Relaxed structures: Pnma TiSi(110) on P6/mmm YCo5(10-10)

1 cell of TiSi(110) on 2 of YCo5(10-10), with [001] along [1-210]; the film is strained by +4.5% and −1.3% in the plane and −0.3% along its normal. The learned potential PET-MAD placed the film on the substrate, for up to three pairs of terminations. DFT then relaxed up to 6 Å on each side of the interface, with the rest of the substrate held and the rest of the film rigid, and the same atoms of each slab alone.

The interface (30 Co, 16 Si, 16 Ti and 6 Y atoms), relaxed in r2SCAN+rVV10:
68
Lattice="0 4.9212 0 -7.7762 0 0 0 0 38.4" pbc="T T F"
Co -5.832 0 7.31
Co -1.944 0 7.31
Y -3.888 2.461 7.31
Y 0 2.461 7.31
Co -3.888 0 8.731
Co 0 0 8.731
Co -5.832 1.23 9.441
Co -1.944 1.23 9.441
Co -5.832 3.691 9.441
Co -1.944 3.691 9.441
Co -3.888 2.461 10.151
Co 0 2.461 10.151
Y -3.888 0 11.572
Y 0 0 11.572
Co -5.832 2.461 11.572
Co -1.944 2.461 11.572
Co -3.888 2.461 12.993
Co 0 2.461 12.993
Co -5.829 1.245 13.691
Co -1.953 1.238 13.694
Co -5.828 3.713 13.687
Co -1.954 3.709 13.683
Co -3.887 0.027 14.293
Co -0.001 0.022 14.407
Y -0.04 2.526 15.72
Co -2.046 0.022 15.845
Co -5.744 0.058 15.839
Y -3.907 2.497 15.908
Co -0.002 0.085 17.07
Co -3.927 0.046 17.741
Co -5.838 3.728 17.832
Co -1.956 1.258 17.918
Co -1.979 3.674 17.909
Co -5.865 1.272 17.964
Co -0.078 2.461 18.329
Co -3.893 2.389 18.918
Ti -7.766 4.797 19.457
Si -2.638 4.864 19.834
Si -6.236 2.679 19.866
Ti -1.65 2.34 20.42
Ti -4.737 0.978 20.977
Si -3.964 3.393 21.216
Si -7.248 1.083 21.601
Ti -6.445 3.605 22.157
Ti -1.729 4.823 22.369
Si -0.895 2.462 22.892
Si -4.228 4.858 23.196
Ti -3.421 2.333 23.568
Ti -6.486 1.083 24.065
Si -5.624 3.445 24.502
Si -1.258 0.986 24.73
Ti -0.401 3.529 25.179
Ti -3.47 4.811 25.635
Si -2.647 2.432 26.057
Si -5.996 4.89 26.33
Ti -5.179 2.338 26.729
Ti -0.43 1.08 27.209
Si -7.387 3.467 27.631
Si -2.964 0.964 27.859
Ti -2.122 3.532 28.317
Ti -5.183 4.798 28.771
Si -4.358 2.409 29.14
Si -7.674 4.861 29.615
Ti -6.86 2.341 29.834
Ti -2.172 1.1 30.218
Si -1.314 3.464 30.875
Si -4.707 1.18 31.122
Ti -3.793 3.648 31.18

The slab of P6/mmm YCo5(10-10) alone (30 Co and 6 Y atoms), relaxed in r2SCAN+rVV10:
36
Lattice="0 4.9212 0 -7.7762 0 0 0 0 25.6" pbc="T T F"
Co -5.832 0 7.117
Co -1.944 0 7.117
Y -3.888 2.461 7.117
Y 0 2.461 7.117
Co -3.888 0 8.538
Co 0 0 8.538
Co -5.832 1.23 9.248
Co -1.944 1.23 9.248
Co -5.832 3.691 9.248
Co -1.944 3.691 9.248
Co -3.888 2.461 9.959
Co 0 2.461 9.959
Y -3.888 0 11.379
Y 0 0 11.379
Co -5.832 2.461 11.379
Co -1.944 2.461 11.379
Co -3.888 2.461 12.8
Co 0 2.461 12.8
Co -5.832 1.226 13.499
Co -1.944 1.226 13.499
Co -5.832 3.696 13.499
Co -1.944 3.696 13.499
Co -3.888 0 14.213
Co 0 0 14.213
Co -5.832 0 15.623
Co -1.944 0 15.623
Y -3.888 2.461 15.652
Y 0 2.461 15.652
Co -3.888 0 17.214
Co 0 0 17.214
Co -5.833 1.219 17.766
Co -1.944 1.219 17.766
Co -5.832 3.703 17.766
Co -1.944 3.703 17.766
Co -3.888 2.461 18.35
Co 0 2.461 18.35

The strained slab of Pnma TiSi(110) alone (16 Si and 16 Ti atoms), relaxed in r2SCAN+rVV10:
32
Lattice="0 4.9212 0 -7.7762 0 0 0 0 25.6" pbc="T T F"
Ti -0.074 4.728 7.009
Si -6.934 2.27 7.057
Si -2.534 0.012 7.316
Ti -1.654 2.354 7.972
Ti -4.776 1.122 8.346
Si -3.941 3.512 8.572
Si -7.27 1.046 9.054
Ti -6.437 3.578 9.389
Ti -1.735 4.84 9.879
Si -0.885 2.473 10.346
Si -4.249 4.9 10.557
Ti -3.421 2.361 10.993
Ti -6.471 1.106 11.458
Si -5.642 3.48 11.857
Si -1.236 1.013 12.167
Ti -0.393 3.561 12.571
Ti -3.462 4.844 13.027
Si -2.64 2.465 13.449
Si -5.988 0.002 13.722
Ti -5.171 2.37 14.121
Ti -0.422 1.112 14.601
Si -7.379 3.5 15.022
Si -2.957 0.997 15.251
Ti -2.114 3.565 15.709
Ti -5.175 4.831 16.162
Si -4.35 2.441 16.532
Si -7.666 4.894 17.007
Ti -6.853 2.373 17.226
Ti -2.164 1.132 17.61
Si -1.307 3.497 18.267
Si -4.699 1.213 18.513
Ti -3.785 3.681 18.572

The interface (30 Co, 16 Si, 16 Ti and 6 Y atoms), relaxed in r2SCAN+rVV10:
68
Lattice="0 4.9212 0 -7.7762 0 0 0 0 38.4" pbc="T T F"
Co -5.832 0 7.006
Co -1.944 0 7.006
Y -3.888 2.461 7.006
Y 0 2.461 7.006
Co -3.888 0 8.427
Co 0 0 8.427
Co -5.832 1.23 9.137
Co -1.944 1.23 9.137
Co -5.832 3.691 9.137
Co -1.944 3.691 9.137
Co -3.888 2.461 9.847
Co 0 2.461 9.847
Y -3.888 0 11.268
Y 0 0 11.268
Co -5.832 2.461 11.268
Co -1.944 2.461 11.268
Co -3.888 2.461 12.689
Co 0 2.461 12.689
Co -5.811 1.234 13.375
Co -1.935 1.216 13.41
Co -5.805 3.695 13.376
Co -1.938 3.692 13.393
Co -7.752 0.024 14.03
Co -3.851 4.875 14.133
Co -5.843 0.009 15.484
Y -7.738 2.481 15.483
Co -1.837 0.039 15.598
Y -3.843 2.412 15.559
Co -3.755 4.863 16.978
Co -0.014 4.903 17.288
Co -5.781 1.305 17.423
Co -1.907 3.547 17.476
Co -5.755 3.715 17.538
Co -1.976 1.106 18.241
Co -7.728 2.447 18.174
Co -3.749 2.632 18.575
Si -4.574 0.334 19.119
Ti -5.912 2.569 19.762
Ti -1.22 3.666 19.92
Si -0.315 1.204 20.142
Si -3.66 3.714 20.657
Ti -2.858 1.253 21.037
Ti -5.851 0.033 21.558
Si -5.016 2.377 22.06
Si -0.629 4.83 22.154
Ti -7.591 2.447 22.589
Ti -2.837 3.716 23.088
Si -2.02 1.33 23.49
Si -5.399 3.845 23.82
Ti -4.552 1.269 24.25
Ti -7.62 4.918 24.662
Si -6.809 2.375 25.082
Si -2.412 4.827 25.364
Ti -1.589 2.449 25.784
Ti -4.62 3.718 26.224
Si -3.792 1.357 26.65
Si -7.151 3.834 26.907
Ti -6.305 1.27 27.381
Ti -1.599 0.002 27.797
Si -0.771 2.399 28.173
Si -4.154 4.827 28.505
Ti -3.297 2.451 28.922
Ti -6.336 3.677 29.282
Si -5.509 1.252 29.973
Si -0.993 3.733 30.189
Ti -0.312 1.23 30.302
Ti -3.162 0.007 30.791
Si -2.483 2.432 31.421

The strained slab of Pnma TiSi(110) alone (16 Si and 16 Ti atoms), relaxed in r2SCAN+rVV10:
32
Lattice="0 4.9212 0 -7.7762 0 0 0 0 25.6" pbc="T T F"
Si -6.594 4.906 6.583
Ti -5.888 2.516 7.207
Ti -0.983 3.73 7.682
Si -0.3 1.326 7.783
Si -3.557 3.781 8.03
Ti -2.708 1.281 8.708
Ti -5.773 0.034 9.059
Si -4.906 2.405 9.497
Si -0.526 4.906 9.818
Ti -7.471 2.51 10.194
Ti -2.78 3.765 10.628
Si -1.923 1.397 11.111
Si -5.305 3.848 11.348
Ti -4.467 1.301 11.78
Ti -7.518 0.027 12.24
Si -6.707 2.405 12.659
Si -2.31 4.858 12.941
Ti -1.488 2.479 13.362
Ti -4.518 3.748 13.801
Si -3.69 1.388 14.227
Si -7.049 3.865 14.485
Ti -6.204 1.3 14.959
Ti -1.498 0.033 15.374
Si -0.669 2.429 15.75
Si -4.052 4.857 16.082
Ti -3.195 2.481 16.499
Ti -6.234 3.707 16.86
Si -5.407 1.283 17.55
Si -0.891 3.764 17.767
Ti -0.21 1.26 17.88
Ti -3.061 0.038 18.368
Si -2.381 2.462 18.998
